Relaxed point defects in Y7Ni22 (Fm-3m)

Each is one defect in a periodic cell, named by the atoms that it adds and removes. Nearby atoms may have rearranged, and its site needn't be the most stable one. Unless it was free, the lattice is the bulk crystal's, which may come from another functional.

One interstitial H atom (HNi44Y14, net moment 9 μB), relaxed in r2SCAN with the lattice free:
59
Lattice="-5.9306 0 5.9306 5.9306 0 5.9306 0 11.8484 0" pbc="T T T"
Ni -1.552 4.371 1.555
Ni -1.552 7.465 1.555
Ni -2.075 2.072 2.077
Ni -2.075 9.765 2.077
Y 0.002 11.842 2.529
Ni 0.002 2.96 2.965
Ni -2.963 5.918 2.965
Ni 0.002 8.877 2.965
Ni -2.963 11.842 2.965
Y 0.002 5.918 3.403
Ni -3.851 2.072 3.853
Ni -2.07 3.85 3.859
Ni 2.075 3.85 3.859
Ni -2.07 7.986 3.859
Ni 2.075 7.986 3.859
Ni -3.851 9.765 3.853
Ni -1.552 1.549 4.377
Ni 1.556 1.549 4.377
Ni -4.373 4.371 4.376
Ni -4.373 7.465 4.376
Ni -1.552 10.288 4.377
Ni 1.556 10.288 4.377
Y -5.928 2.519 5.931
Ni -2.963 2.96 5.931
Ni 2.968 2.96 5.931
Y 0.002 3.39 5.931
Y -5.928 5.918 5.931
Y -2.526 5.918 5.931
H 0.002 5.918 5.931
Y 2.531 5.918 5.931
Y 0.002 8.446 5.931
Ni -2.963 8.877 5.931
Ni 2.968 8.877 5.931
Y -5.928 9.317 5.931
Y -3.399 11.842 5.931
Y 0.002 11.842 5.931
Y 3.404 11.842 5.931
Ni -1.552 1.549 7.485
Ni 1.556 1.549 7.485
Ni -4.373 4.371 7.485
Ni -4.373 7.465 7.485
Ni -1.552 10.288 7.485
Ni 1.556 10.288 7.485
Ni -3.851 2.072 8.008
Ni -2.07 3.85 8.003
Ni 2.075 3.85 8.003
Ni -2.07 7.986 8.003
Ni 2.075 7.986 8.003
Ni -3.851 9.765 8.008
Y 0.002 5.918 8.459
Ni 0.002 2.96 8.897
Ni -2.963 5.918 8.896
Ni 0.002 8.877 8.897
Ni -2.963 11.842 8.896
Y 0.002 11.842 9.332
Ni -2.075 2.072 9.784
Ni -2.075 9.765 9.784
Ni -1.552 4.371 10.306
Ni -1.552 7.465 10.306
